Relaxed point defects in Be2MgSe3 (Cmc21)

Each is one defect in a periodic cell, named by the atoms that it adds and removes. Nearby atoms may have rearranged, and its site needn't be the most stable one. Unless it was free, the lattice is the bulk crystal's, which may come from another functional.

Mg in place of one Se atom (Be24Mg13Se35, charge -4), loosely relaxed in r2SCAN+rVV10:
72
Lattice="5.7486 -9.9564 0 5.7486 9.9564 0 0 0 12.3888" pbc="T T T"
Be 7.729 5.514 0.012
Mg 5.748 8.821 0.047
Mg 5.368 2.213 0.372
Mg 6.087 -5.934 0.931
Mg 2.849 2.901 1.861
Se 3.563 -1.034 2.209
Se 8.053 -0.885 2.222
Se 9.702 2.394 2.208
Se 7.683 5.555 2.268
Se 3.466 5.799 2.259
Se 5.806 8.764 2.593
Mg 6.496 -8.325 2.742
Se 6.161 1.856 2.766
Se 5.503 -4.267 2.851
Mg 5.432 4.271 2.915
Mg 5.809 -1.77 3.03
Be 3.671 -5.515 3.125
Be 1.937 -2.307 3.053
Be 9.614 -2.152 3.067
Be 7.408 -5.393 3.195
Be 3.152 0.913 3.2
Be 8.144 1.099 3.158
Se 2.184 -2.384 5.335
Se 9.376 -2.328 5.344
Se 3.527 -5.7 5.381
Se 7.883 -5.617 5.396
Se 3.563 0.92 5.407
Se 8.062 0.951 5.417
Se 5.704 4.652 5.538
Se 5.774 -8.585 5.641
Se 5.816 -1.865 5.619
Mg 5.79 2.092 5.808
Mg 5.7 -4.417 5.884
Mg 5.794 8.815 5.992
Be 3.8 -1.1 6.249
Be 1.981 2.257 6.208
Be 7.666 5.525 6.213
Be 3.773 5.579 6.203
Be 7.798 -1.061 6.279
Be 9.582 2.253 6.291
Se 2.167 2.349 8.425
Se 3.637 5.661 8.438
Se 5.704 -4.621 8.533
Se 3.642 -1.089 8.469
Se 7.879 -0.989 8.524
Se 5.724 1.949 8.511
Se 9.296 2.37 8.499
Se 7.846 5.597 8.475
Se 5.769 8.564 8.582
Mg 5.726 -8.822 8.926
Be 7.666 -5.5 9.219
Be 3.796 1.022 9.235
Be 1.946 -2.292 9.309
Be 9.558 -2.236 9.314
Be 7.633 1.107 9.349
Mg 5.707 4.39 9.262
Be 3.82 -5.536 9.37
Mg 5.773 -2.225 9.427
Se 7.828 -5.621 11.393
Se 3.547 0.921 11.43
Se 5.542 -8.744 11.478
Se 9.369 -2.285 11.54
Se 3.752 -5.59 11.628
Se 2.098 -2.352 11.552
Se 7.63 1.113 11.601
Se 5.728 4.629 11.788
Se 5.77 -2.098 11.932
Be 1.74 2.057 12.222
Be 3.825 -1.098 12.341
Be 9.432 2.243 12.305
Be 7.658 -1.008 12.359
Be 3.691 5.554 12.383

Mg in place of one Se atom (Be24Mg13Se35, charge +3, atomic moments summing to 0.3 μB), relaxed in r2SCAN+rVV10:
72
Lattice="5.7486 -9.9564 0 5.7486 9.9564 0 0 0 12.3888" pbc="T T T"
Be 7.705 -1.105 0.041
Be 9.499 2.27 0.009
Be 7.712 5.572 0.042
Be 3.745 -1.095 0.056
Mg 3.237 2.927 1.352
Se 9.325 2.321 2.245
Se 3.547 -0.981 2.294
Se 7.843 -1.029 2.273
Se 3.619 5.532 2.271
Se 7.895 5.652 2.273
Se 5.62 2.028 2.421
Se 5.725 -4.726 2.485
Se 5.726 8.59 2.502
Mg 5.688 -8.83 3.041
Mg 5.702 -2.202 3.082
Be 7.767 1.014 3.121
Be 3.738 -5.586 3.154
Be 1.934 -2.273 3.174
Be 9.514 -2.19 3.166
Mg 5.831 4.506 3.186
Be 7.622 -5.255 3.331
Be 4.032 0.829 3.336
Se 7.849 0.993 5.331
Se 3.595 -5.647 5.367
Se 7.85 -5.639 5.432
Se 2.111 -2.317 5.386
Se 9.343 -2.338 5.362
Se 3.627 1.002 5.438
Se 5.748 -8.633 5.574
Se 5.72 -1.999 5.624
Se 5.746 4.641 5.692
Mg 5.69 -4.474 6.24
Be 7.69 -1.081 6.194
Be 1.916 2.228 6.211
Be 9.508 2.251 6.177
Be 3.784 5.575 6.234
Be 7.722 5.581 6.237
Mg 5.727 8.777 6.193
Be 3.764 -1.092 6.252
Mg 5.777 2.16 6.256
Se 7.881 -1.006 8.431
Se 9.336 2.328 8.418
Se 3.609 -0.986 8.492
Se 2.092 2.302 8.526
Se 3.606 5.628 8.461
Se 7.91 5.661 8.467
Se 5.73 8.583 8.744
Se 5.736 -4.646 8.785
Se 5.761 2.004 8.805
Mg 5.636 -8.858 9.223
Be 7.705 -5.544 9.243
Mg 5.769 4.53 9.243
Be 3.755 -5.585 9.305
Be 1.973 -2.254 9.323
Be 9.494 -2.271 9.298
Mg 5.751 -2.133 9.275
Be 7.746 1.032 9.282
Be 3.811 1.068 9.273
Be 1.827 2.187 11.395
Se 3.551 -5.673 11.544
Se 7.987 0.91 11.521
Se 7.836 -5.63 11.588
Se 9.312 -2.363 11.553
Se 2.139 -2.333 11.566
Se 3.63 1.026 11.626
Se 5.725 -8.676 11.85
Se 5.714 -1.951 11.841
Se 5.731 4.643 11.826
Mg 5.926 2.131 12.144
Mg 5.64 -4.453 12.31
Mg 5.727 8.705 12.324
Be 3.81 5.594 12.373

Mg in place of one Se atom (Be24Mg13Se35, charge +1, atomic moments summing to 0.4 μB), relaxed in r2SCAN+rVV10:
72
Lattice="5.7486 -9.9564 0 5.7486 9.9564 0 0 0 12.3888" pbc="T T T"
Be 3.756 -1.11 0.023
Be 7.728 -1.099 0.033
Be 9.509 2.269 0.032
Be 3.786 5.543 0.032
Be 7.679 5.558 0.027
Mg 5.739 8.72 0.032
Mg 2.757 2.776 1.796
Se 3.586 -1.004 2.248
Se 7.918 -1.02 2.266
Se 9.471 2.328 2.263
Se 3.533 5.497 2.287
Se 7.799 5.657 2.262
Se 5.586 -4.512 2.533
Se 5.858 1.936 2.536
Se 5.749 8.746 2.576
Mg 6.079 -8.46 3.021
Be 3.688 -5.557 3.112
Be 1.921 -2.233 3.124
Be 9.559 -2.225 3.138
Mg 5.735 -2.053 3.109
Be 7.87 1.044 3.117
Mg 5.747 4.439 3.124
Be 3.946 0.965 3.157
Be 7.396 -5.444 3.263
Se 3.575 -5.656 5.354
Se 7.812 -5.631 5.41
Se 9.355 -2.359 5.357
Se 2.135 -2.335 5.356
Se 3.611 0.991 5.354
Se 7.919 0.972 5.355
Se 5.764 -8.62 5.599
Se 5.751 -1.971 5.652
Se 5.723 4.631 5.655
Mg 5.773 2.119 6.148
Mg 5.744 8.784 6.115
Mg 5.675 -4.465 6.194
Be 3.768 -1.071 6.216
Be 7.739 -1.079 6.221
Be 1.948 2.24 6.206
Be 9.536 2.248 6.199
Be 3.755 5.556 6.221
Be 7.703 5.564 6.216
Se 9.351 2.325 8.442
Se 3.601 -1.002 8.46
Se 7.901 -1.011 8.464
Se 2.134 2.3 8.479
Se 3.606 5.618 8.467
Se 7.882 5.634 8.458
Se 5.733 -4.657 8.749
Se 5.77 1.964 8.707
Se 5.738 8.573 8.684
Mg 5.7 -8.857 9.152
Mg 5.75 -2.145 9.25
Mg 5.751 4.463 9.241
Be 3.757 -5.582 9.312
Be 7.701 -5.571 9.259
Be 1.958 -2.266 9.301
Be 9.524 -2.279 9.313
Be 3.823 1.049 9.271
Be 7.738 1.044 9.304
Se 2.116 -2.341 11.548
Se 7.93 0.952 11.549
Se 3.568 -5.657 11.554
Se 7.821 -5.659 11.582
Se 9.351 -2.372 11.568
Se 3.657 0.99 11.564
Be 1.848 2.147 11.612
Se 5.69 -8.711 11.749
Se 5.74 -1.975 11.807
Se 5.716 4.61 11.812
Mg 5.66 -4.46 12.374
Mg 5.855 2.124 12.366

Mg in place of one Se atom (Be24Mg13Se35, charge -1, atomic moments summing to 0.4 μB), relaxed in r2SCAN+rVV10:
72
Lattice="5.7486 -9.9564 0 5.7486 9.9564 0 0 0 12.3888" pbc="T T T"
Mg 5.677 -4.508 0.025
Be 3.721 -1.072 0.006
Be 7.709 -1.08 0.016
Be 9.441 2.22 0.005
Be 3.695 5.513 0.014
Be 7.634 5.536 0.036
Mg 5.699 8.744 0.047
Mg 5.576 2.065 0.19
Mg 2.879 2.87 1.875
Se 3.568 -0.88 2.235
Se 9.564 2.343 2.238
Se 7.98 -1.05 2.257
Se 3.479 5.565 2.277
Se 7.732 5.635 2.275
Se 5.56 -4.44 2.574
Se 6.212 1.849 2.637
Se 5.765 8.759 2.58
Mg 6.251 -8.249 2.796
Mg 5.606 4.283 3.031
Be 3.674 -5.544 3.089
Be 9.595 -2.263 3.114
Be 1.941 -2.213 3.093
Mg 5.715 -1.953 3.065
Be 4.156 1.186 3.106
Be 8.117 0.966 3.163
Be 7.37 -5.456 3.284
Se 3.58 -5.66 5.349
Se 2.175 -2.337 5.339
Se 3.668 1.01 5.316
Se 7.828 -5.587 5.434
Se 9.39 -2.362 5.36
Se 8.024 0.935 5.398
Se 5.821 -8.581 5.507
Se 5.784 -1.95 5.627
Se 5.725 4.62 5.596
Mg 5.781 8.831 6.027
Mg 5.835 2.108 6.091
Mg 5.68 -4.447 6.173
Be 7.782 -1.097 6.247
Be 3.801 -1.046 6.197
Be 9.608 2.244 6.206
Be 1.999 2.261 6.167
Be 3.782 5.557 6.234
Be 7.69 5.552 6.193
Se 3.597 -1.035 8.44
Se 2.139 2.306 8.416
Se 9.349 2.319 8.445
Se 7.891 -1.026 8.491
Se 3.612 5.6 8.482
Se 7.847 5.609 8.452
Se 5.738 8.571 8.614
Se 5.716 -4.656 8.73
Se 5.744 1.94 8.661
Mg 5.736 -8.848 9.107
Be 3.747 -5.585 9.319
Be 7.687 -5.6 9.293
Be 1.934 -2.28 9.292
Be 9.539 -2.287 9.308
Mg 5.735 -2.159 9.289
Be 3.771 1.032 9.266
Be 7.7 1.05 9.323
Mg 5.732 4.411 9.29
Se 9.329 -2.373 11.55
Se 3.509 0.953 11.487
Se 5.54 -8.761 11.631
Se 3.547 -5.661 11.564
Se 7.768 -5.722 11.562
Se 2.07 -2.355 11.551
Se 7.748 0.998 11.577
Se 5.715 -2.009 11.836
Se 5.664 4.557 11.852
Be 1.682 2.061 12.238

Mg in place of one Se atom (Be24Mg13Se35, charge -3, atomic moments summing to 0.3 μB), relaxed in r2SCAN+rVV10:
72
Lattice="5.7486 -9.9564 0 5.7486 9.9564 0 0 0 12.3888" pbc="T T T"
Be 7.739 5.525 0.009
Mg 5.755 8.821 0.057
Mg 5.496 2.16 0.197
Mg 6.039 -5.975 0.867
Mg 2.845 2.898 1.867
Se 3.533 -1.005 2.214
Se 8.009 -0.926 2.22
Se 9.633 2.372 2.23
Se 3.446 5.672 2.24
Se 7.715 5.584 2.261
Se 5.781 8.765 2.599
Se 5.979 1.865 2.675
Se 5.503 -4.311 2.771
Mg 6.495 -8.219 2.957
Mg 5.762 -1.831 2.989
Mg 5.54 4.347 2.969
Be 3.668 -5.527 3.125
Be 1.919 -2.283 3.067
Be 9.59 -2.196 3.07
Be 8.013 1.093 3.116
Be 3.427 0.991 3.21
Be 7.324 -5.47 3.263
Se 2.166 -2.374 5.339
Se 9.366 -2.327 5.333
Se 3.527 -5.686 5.376
Se 7.86 -5.608 5.431
Se 3.578 0.929 5.428
Se 7.998 0.97 5.38
Se 5.772 -8.582 5.588
Se 5.788 -1.885 5.579
Se 5.706 4.648 5.556
Mg 5.682 -4.413 5.947
Mg 5.773 2.113 5.958
Mg 5.779 8.818 6.009
Be 3.794 -1.11 6.245
Be 7.76 -1.062 6.242
Be 9.566 2.25 6.247
Be 1.971 2.255 6.222
Be 7.669 5.535 6.222
Be 3.77 5.591 6.203
Se 2.156 2.338 8.428
Se 3.64 5.665 8.427
Se 5.696 -4.62 8.55
Se 3.646 -1.091 8.464
Se 7.873 -1.002 8.492
Se 9.334 2.339 8.472
Se 7.852 5.593 8.481
Se 5.744 1.96 8.571
Se 5.763 8.591 8.597
Mg 5.743 -8.821 9.068
Be 7.666 -5.495 9.183
Be 3.804 1.013 9.216
Be 1.945 -2.289 9.302
Be 9.554 -2.234 9.304
Be 7.674 1.083 9.326
Mg 5.708 4.412 9.27
Be 3.818 -5.561 9.361
Mg 5.77 -2.221 9.431
Se 7.822 -5.597 11.356
Se 3.579 0.928 11.406
Se 2.096 -2.347 11.545
Se 9.378 -2.286 11.54
Se 5.628 -8.698 11.59
Se 3.739 -5.605 11.62
Se 7.713 1.066 11.575
Se 5.727 4.622 11.804
Se 5.753 -2.095 11.935
Be 1.885 2.207 12.133
Be 3.812 -1.092 12.348
Be 9.453 2.241 12.331
Be 3.692 5.553 12.347
Be 7.655 -1.042 12.361

Be in place of one Se atom (Be25Mg12Se35, charge +2), relaxed in r2SCAN+rVV10:
72
Lattice="5.7486 -9.9564 0 5.7486 9.9564 0 0 0 12.3888" pbc="T T T"
Be 9.472 2.267 0.007
Be 7.692 5.565 0.028
Be 1.755 2.22 0.076
Be 3.222 1.413 1.485
Se 7.878 -0.969 2.24
Se 9.473 2.348 2.246
Se 3.595 5.703 2.242
Se 3.518 -0.96 2.28
Se 5.287 2.057 2.325
Se 7.849 5.634 2.276
Se 5.714 -4.657 2.457
Se 5.746 8.697 2.511
Mg 6.216 -8.609 2.641
Mg 5.762 -2.155 3.044
Be 3.744 -5.559 3.148
Be 9.544 -2.185 3.123
Mg 5.679 4.509 3.077
Be 1.856 -2.28 3.158
Be 8.193 0.926 3.201
Be 7.657 -5.113 3.264
Be 4.133 0.731 3.496
Se 7.899 1.025 5.337
Se 5.808 -8.567 5.374
Se 3.619 -5.611 5.363
Se 7.888 -5.606 5.351
Se 2.116 -2.307 5.373
Se 9.369 -2.303 5.352
Se 3.664 0.989 5.517
Se 5.746 -1.978 5.592
Se 5.751 4.66 5.615
Be 9.602 2.276 6.142
Mg 5.746 8.882 6.112
Mg 5.736 -4.464 6.219
Be 7.721 -1.063 6.192
Mg 5.811 2.209 6.247
Be 1.907 2.269 6.175
Be 3.796 5.6 6.22
Be 7.716 5.588 6.217
Be 3.778 -1.118 6.268
Se 7.87 -0.977 8.427
Se 2.094 2.334 8.421
Se 9.377 2.325 8.399
Se 3.616 -1.01 8.499
Se 3.583 5.644 8.453
Se 7.89 5.657 8.451
Se 5.734 8.63 8.68
Se 5.739 -4.637 8.768
Se 5.738 2.024 8.8
Mg 5.725 -8.804 9.247
Be 3.752 1.088 9.158
Be 3.758 -5.578 9.297
Be 7.701 -5.579 9.324
Be 1.938 -2.251 9.309
Be 9.508 -2.241 9.271
Mg 5.767 -2.137 9.29
Be 7.749 1.066 9.285
Mg 5.739 4.561 9.269
Se 3.558 -5.652 11.542
Se 9.294 -2.351 11.514
Se 7.873 0.99 11.537
Se 7.845 -5.706 11.595
Se 2.097 -2.334 11.562
Se 3.486 0.976 11.593
Se 5.646 -8.67 11.805
Se 5.709 4.68 11.828
Se 5.727 -1.962 11.852
Mg 5.719 2.165 12.109
Mg 5.71 -4.487 12.259
Be 3.751 -1.105 12.348
Mg 5.68 8.728 12.347
Be 7.719 -1.051 12.38
Be 3.716 5.563 12.382

Be in place of one Se atom (Be25Mg12Se35, charge +4), loosely relaxed in r2SCAN+rVV10:
72
Lattice="5.7486 -9.9564 0 5.7486 9.9564 0 0 0 12.3888" pbc="T T T"
Mg 5.647 -4.463 0.025
Be 1.984 2.186 0.004
Be 3.801 5.549 0
Se 3.56 -0.996 2.195
Se 7.875 -1.015 2.199
Se 9.262 2.335 2.187
Se 3.618 5.62 2.24
Se 7.867 5.635 2.186
Mg 5.675 -8.854 2.252
Se 2.122 2.316 2.261
Se 5.69 -4.63 2.592
Se 5.711 1.954 2.557
Se 5.711 8.58 2.602
Be 7.652 -5.548 2.79
Be 3.699 -5.603 3.03
Mg 5.713 -2.082 2.993
Be 3.749 1.031 3.05
Be 7.689 1.021 3.035
Mg 5.761 4.464 3.011
Be 1.977 -2.286 3.051
Be 9.459 -2.284 3.069
Se 3.547 -5.748 5.283
Se 2.189 -2.412 5.294
Se 9.241 -2.432 5.319
Se 3.501 0.884 5.301
Se 7.958 0.878 5.277
Se 7.818 -5.721 5.372
Se 5.718 -1.926 5.569
Se 5.733 4.586 5.59
Mg 5.557 -4.394 5.912
Mg 5.745 2.029 6.005
Mg 5.723 8.309 6.125
Be 3.744 -1.129 6.24
Be 7.691 -1.126 6.234
Be 3.824 5.522 6.152
Be 7.707 5.518 6.184
Be 2.424 2.331 6.329
Be 9.038 2.365 6.307
Be 7.607 -5.515 7.506
Se 3.562 -1.012 8.44
Se 7.867 -1.042 8.432
Se 9.362 2.254 8.416
Se 7.923 5.608 8.404
Se 2.077 2.317 8.478
Se 3.611 5.543 8.471
Se 5.812 -4.685 8.583
Se 5.741 1.923 8.586
Se 5.713 8.551 8.63
Mg 5.718 -2.13 9.244
Mg 5.662 -8.928 9.3
Be 3.751 -5.647 9.257
Be 1.955 -2.298 9.289
Be 9.475 -2.248 9.306
Be 3.866 1.006 9.315
Be 7.669 1.005 9.28
Mg 5.841 4.369 9.255
Be 7.703 -5.551 9.615
Se 3.618 -5.677 11.472
Se 2.118 -2.362 11.5
Se 9.321 -2.375 11.514
Se 3.612 0.98 11.515
Se 7.838 0.959 11.493
Se 7.815 -5.66 11.702
Se 5.717 -2.019 11.778
Se 5.731 4.6 11.779
Se 5.725 -8.726 11.86
Be 3.75 -1.092 12.344
Be 9.444 2.233 12.33
Be 7.705 5.534 12.33
Be 7.688 -1.1 12.351
Mg 5.739 2.116 12.384
Mg 5.726 8.616 12.385

Be in place of one Se atom (Be25Mg12Se35, charge -2), loosely relaxed in r2SCAN+rVV10:
72
Lattice="5.7486 -9.9564 0 5.7486 9.9564 0 0 0 12.3888" pbc="T T T"
Mg 5.726 -4.556 0.039
Be 9.455 2.186 0.006
Be 7.639 5.5 0.02
Mg 5.732 8.799 0.031
Be 2.026 2.278 0.067
Mg 4.912 2.254 0.508
Be 2.771 2.796 2.016
Se 7.947 -1.071 2.248
Se 3.52 -0.843 2.215
Se 3.476 5.442 2.212
Se 9.587 2.3 2.26
Se 7.781 5.607 2.261
Se 5.648 -4.552 2.596
Se 5.735 8.685 2.565
Mg 6.386 -8.162 2.748
Se 6.139 1.881 2.683
Mg 5.666 -2.01 2.988
Mg 5.618 4.323 3.045
Be 3.712 -5.584 3.087
Be 9.555 -2.328 3.088
Be 1.935 -2.237 3.054
Be 3.965 1.445 3.134
Be 8.073 0.964 3.154
Be 7.525 -5.702 3.252
Se 2.162 -2.35 5.318
Se 9.392 -2.373 5.346
Se 3.576 -5.678 5.356
Se 7.834 -5.596 5.442
Se 8.031 0.926 5.397
Se 3.636 1.01 5.352
Se 5.828 -8.575 5.461
Se 5.777 -1.945 5.565
Se 5.727 4.626 5.597
Mg 5.832 2.098 6.041
Mg 5.78 8.852 6.011
Mg 5.681 -4.438 6.119
Be 3.796 -1.065 6.166
Be 7.77 -1.108 6.229
Be 9.631 2.223 6.215
Be 1.984 2.259 6.194
Be 7.692 5.544 6.192
Be 3.782 5.553 6.225
Se 3.611 -1.069 8.402
Se 2.134 2.313 8.417
Se 7.886 -1.029 8.481
Se 9.391 2.285 8.468
Se 3.639 5.622 8.457
Se 7.837 5.591 8.45
Se 5.764 1.93 8.615
Se 5.745 8.618 8.612
Se 5.701 -4.64 8.675
Be 7.685 -5.561 9.241
Be 3.791 1.015 9.198
Mg 5.78 -8.822 9.282
Be 3.759 -5.598 9.314
Be 1.931 -2.288 9.276
Be 9.549 -2.265 9.301
Mg 5.741 -2.167 9.311
Mg 5.723 4.376 9.296
Be 7.705 1.048 9.377
Se 7.824 -5.637 11.448
Se 3.496 0.869 11.364
Se 2.066 -2.389 11.532
Se 9.357 -2.313 11.541
Se 3.576 -5.669 11.56
Se 7.695 1.049 11.616
Se 5.713 -8.646 11.805
Se 5.663 4.545 11.841
Se 5.721 -2.046 11.856
Be 3.71 5.544 12.34
Be 3.716 -1.09 12.372
Be 7.706 -1.026 12.378

Be in place of one Se atom (Be25Mg12Se35, charge -4), loosely relaxed in r2SCAN+rVV10:
72
Lattice="5.7486 -9.9564 0 5.7486 9.9564 0 0 0 12.3888" pbc="T T T"
Be 3.814 -1.092 0.011
Be 7.672 -1.092 0.012
Be 1.9 2.238 0.005
Be 9.583 2.238 0.004
Be 3.784 5.609 0.015
Be 7.695 5.607 0.014
Se 2.105 2.299 2.233
Se 9.389 2.292 2.232
Se 3.641 5.665 2.247
Se 7.846 5.671 2.244
Se 3.672 -1.026 2.262
Se 7.82 -1.021 2.262
Se 5.741 8.722 2.433
Se 5.737 -4.664 2.515
Se 5.742 2.039 2.501
Be 3.723 -5.596 3.111
Be 7.751 -5.592 3.115
Be 1.918 -2.196 3.101
Be 9.564 -2.199 3.102
Be 3.77 1.076 3.1
Be 7.713 1.077 3.098
Mg 5.743 4.514 3.145
Mg 5.746 -2.219 3.266
Mg 5.748 -8.684 3.571
Se 3.398 -5.631 5.288
Se 8.063 -5.616 5.293
Se 2.075 -2.237 5.339
Se 9.407 -2.24 5.341
Se 3.705 0.969 5.334
Se 7.768 0.968 5.331
Se 5.739 4.713 5.689
Be 5.737 -8.414 5.841
Se 5.743 -2.168 5.773
Mg 5.742 9.211 6.038
Be 1.897 2.063 6.132
Be 9.575 2.061 6.123
Mg 5.732 -6.045 6.21
Be 3.831 -1.088 6.164
Be 7.657 -1.09 6.167
Mg 5.739 2.187 6.201
Be 3.768 5.681 6.18
Be 7.712 5.679 6.18
Mg 5.742 -8.691 8.189
Se 3.599 -0.974 8.45
Se 7.889 -0.968 8.452
Se 2.308 2.383 8.519
Se 9.177 2.38 8.515
Se 3.586 5.699 8.455
Se 7.896 5.701 8.455
Se 5.737 -4.787 8.621
Se 5.742 8.612 8.734
Se 5.739 1.979 8.764
Mg 5.744 -2.257 8.991
Mg 5.74 4.519 9.176
Be 3.742 -5.581 9.328
Be 7.733 -5.58 9.329
Be 1.929 -2.21 9.302
Be 9.554 -2.209 9.299
Be 3.788 1.073 9.364
Be 7.691 1.074 9.362
Se 5.743 -8.537 11.588
Se 3.584 -5.612 11.579
Se 7.89 -5.606 11.579
Se 2.119 -2.289 11.564
Se 9.36 -2.292 11.562
Se 3.618 0.984 11.597
Se 7.859 0.988 11.596
Se 5.744 -2.011 11.669
Se 5.74 4.68 11.755
Mg 5.74 2.189 12.345
Mg 5.74 8.953 12.266
Mg 5.737 -4.472 12.359

Be in place of one Se atom (Be25Mg12Se35, charge +3, atomic moments summing to 0.3 μB), loosely relaxed in r2SCAN+rVV10:
72
Lattice="5.7486 -9.9564 0 5.7486 9.9564 0 0 0 12.3888" pbc="T T T"
Mg 5.653 -4.471 0.01
Be 1.971 2.179 0.017
Be 3.799 5.547 0.013
Se 3.558 -1.011 2.2
Se 7.879 -1.029 2.206
Se 9.279 2.321 2.205
Se 7.864 5.626 2.195
Se 2.134 2.306 2.268
Se 3.613 5.615 2.258
Mg 5.692 -8.854 2.492
Se 5.717 1.938 2.526
Se 5.692 -4.643 2.571
Se 5.714 8.559 2.552
Be 7.656 -5.562 2.855
Be 3.7 -5.606 3.048
Mg 5.713 -2.098 2.999
Be 7.687 1.013 3.046
Mg 5.757 4.443 3.024
Be 1.969 -2.293 3.082
Be 9.474 -2.286 3.107
Be 3.76 1.013 3.081
Se 3.539 -5.721 5.295
Se 2.108 -2.364 5.322
Se 3.558 0.917 5.32
Se 7.929 0.894 5.289
Se 7.821 -5.755 5.36
Se 9.368 -2.369 5.356
Se 5.73 -1.954 5.565
Se 5.738 4.567 5.594
Mg 5.599 -4.427 5.882
Mg 5.773 8.93 6.028
Mg 5.738 2.044 6.068
Be 3.86 5.547 6.145
Be 3.735 -1.124 6.195
Be 7.722 -1.141 6.204
Be 1.993 2.1 6.192
Be 7.667 5.556 6.185
Be 9.156 2.328 6.272
Be 7.642 -5.585 7.484
Se 3.57 -1.025 8.423
Se 7.866 -1.048 8.422
Se 9.361 2.247 8.416
Se 7.919 5.609 8.404
Se 2.065 2.287 8.454
Se 3.61 5.526 8.463
Se 5.824 -4.71 8.57
Se 5.742 1.925 8.631
Se 5.711 8.549 8.605
Be 3.752 -5.653 9.245
Mg 5.72 -2.152 9.221
Mg 5.675 -8.931 9.304
Be 1.942 -2.29 9.274
Be 9.489 -2.249 9.288
Be 3.841 1.001 9.294
Be 7.679 0.996 9.283
Mg 5.837 4.382 9.254
Be 7.702 -5.595 9.598
Se 3.615 -5.686 11.473
Se 2.111 -2.362 11.498
Se 9.329 -2.383 11.508
Se 3.594 0.969 11.508
Se 7.852 0.952 11.504
Se 7.821 -5.668 11.694
Se 5.72 -2.023 11.764
Se 5.731 4.595 11.787
Se 5.727 -8.71 11.867
Be 3.745 -1.1 12.347
Be 9.469 2.222 12.349
Be 7.705 5.534 12.336
Be 7.697 -1.111 12.354
Mg 5.732 2.102 12.359
Mg 5.723 8.658 12.358

Be in place of one Se atom (Be25Mg12Se35, charge +1, atomic moments summing to 0.5 μB), relaxed in r2SCAN+rVV10:
72
Lattice="5.7486 -9.9564 0 5.7486 9.9564 0 0 0 12.3888" pbc="T T T"
Be 9.534 2.251 0.011
Be 7.695 5.538 0.004
Be 2.979 2.307 1.895
Se 7.872 -0.972 2.237
Se 3.577 5.689 2.213
Se 3.56 -1.101 2.26
Se 9.572 2.303 2.264
Se 7.833 5.547 2.255
Se 5.134 2.094 2.378
Se 5.709 -4.64 2.47
Se 5.78 8.669 2.525
Mg 6.341 -8.628 2.831
Be 3.758 -5.598 3.139
Be 1.921 -2.349 3.115
Be 9.55 -2.187 3.11
Mg 5.742 -2.127 3.085
Mg 5.662 4.497 3.079
Be 7.644 -5.219 3.218
Be 8.294 0.886 3.221
Be 3.592 0.804 3.33
Se 7.891 -5.652 5.333
Se 9.37 -2.32 5.341
Se 7.903 1.004 5.335
Se 3.616 -5.647 5.36
Se 2.12 -2.364 5.357
Se 5.781 -8.605 5.468
Se 3.597 0.933 5.471
Se 5.756 -1.995 5.621
Se 5.748 4.62 5.612
Mg 5.764 8.83 6.117
Mg 5.743 -4.489 6.173
Be 7.727 -1.077 6.205
Mg 5.742 2.137 6.157
Be 1.926 2.216 6.215
Be 9.584 2.253 6.18
Be 7.714 5.55 6.218
Be 3.798 5.578 6.19
Be 3.76 -1.14 6.255
Se 7.885 -0.981 8.441
Se 2.114 2.342 8.435
Se 9.386 2.309 8.428
Se 3.604 5.659 8.418
Se 3.604 -1.031 8.476
Se 7.878 5.624 8.451
Se 5.727 -4.636 8.713
Se 5.739 1.977 8.713
Se 5.751 8.631 8.681
Mg 5.729 4.489 9.231
Mg 5.757 -8.8 9.269
Be 3.766 -5.588 9.295
Be 7.701 -5.543 9.26
Be 1.95 -2.276 9.305
Be 9.531 -2.233 9.272
Mg 5.758 -2.14 9.267
Be 3.746 1.053 9.254
Be 7.729 1.075 9.297
Se 3.596 -5.659 11.545
Se 7.86 -5.604 11.497
Se 2.116 -2.356 11.549
Se 9.354 -2.299 11.52
Se 3.533 0.969 11.514
Se 7.864 1.028 11.561
Se 5.751 -8.621 11.833
Se 5.74 -1.948 11.823
Se 5.716 4.659 11.786
Mg 5.668 2.152 12.241
Mg 5.724 -4.457 12.28
Be 1.931 2.321 12.328
Be 3.752 5.594 12.34
Be 3.737 -1.081 12.386
Be 7.725 -1.036 12.362
Mg 5.75 8.774 12.359
